Relaxed crystal structures

TlInF4 (P4/mmm), relaxed in r2SCAN:
{"group": "P4/mmm", "cell": {"a": 4.128, "c": 6.675}, "sites": [["Tl", "1d", 0.5, 0.5, 0.5], ["In", "1a", 0, 0, 0], ["F", "2f", 0, 0.5, 0], ["F", "2g", 0, 0, 0.3049]]}

KInF3 (Fm-3m), relaxed in r2SCAN:
{"group": "Fm-3m", "cell": {"a": 9.179}, "sites": [["K", "8c", 0.25, 0.25, 0.25], ["In", "4a", 0, 0, 0], ["In", "4b", 0.5, 0.5, 0.5], ["F", "24e", 0.2262, 0, 0]]}

InBF4 (F-43m), relaxed in r2SCAN:
{"group": "F-43m", "cell": {"a": 7.347}, "sites": [["In", "4b", 0.5, 0.5, 0.5], ["B", "4a", 0, 0, 0], ["F", "16e", 0.1101, 0.1101, 0.1101]]}

NaIn3F6 (Fm-3m), relaxed in r2SCAN:
{"group": "Fm-3m", "cell": {"a": 8.644}, "sites": [["In", "8c", 0.25, 0.25, 0.25], ["In", "4a", 0, 0, 0], ["Na", "4b", 0.5, 0.5, 0.5], ["F", "24e", 0.2404, 0, 0]]}

In2ZrF6 (P-3m1), relaxed in r2SCAN:
{"group": "P-3m1", "cell": {"a": 5.793, "c": 6.579}, "sites": [["In", "2d", "1/3", "2/3", 0.5862], ["Zr", "1a", 0, 0, 0], ["F", "6i", -0.1629, -0.3258, 0.1791]]}

InBF4 (I-42m), relaxed in r2SCAN:
{"group": "I-42m", "cell": {"a": 5.437, "c": 7.084}, "sites": [["In", "2a", 0, 0, 0], ["B", "2b", 0, 0, 0.5], ["F", "8i", 0.1482, 0.1482, 0.3843]]}
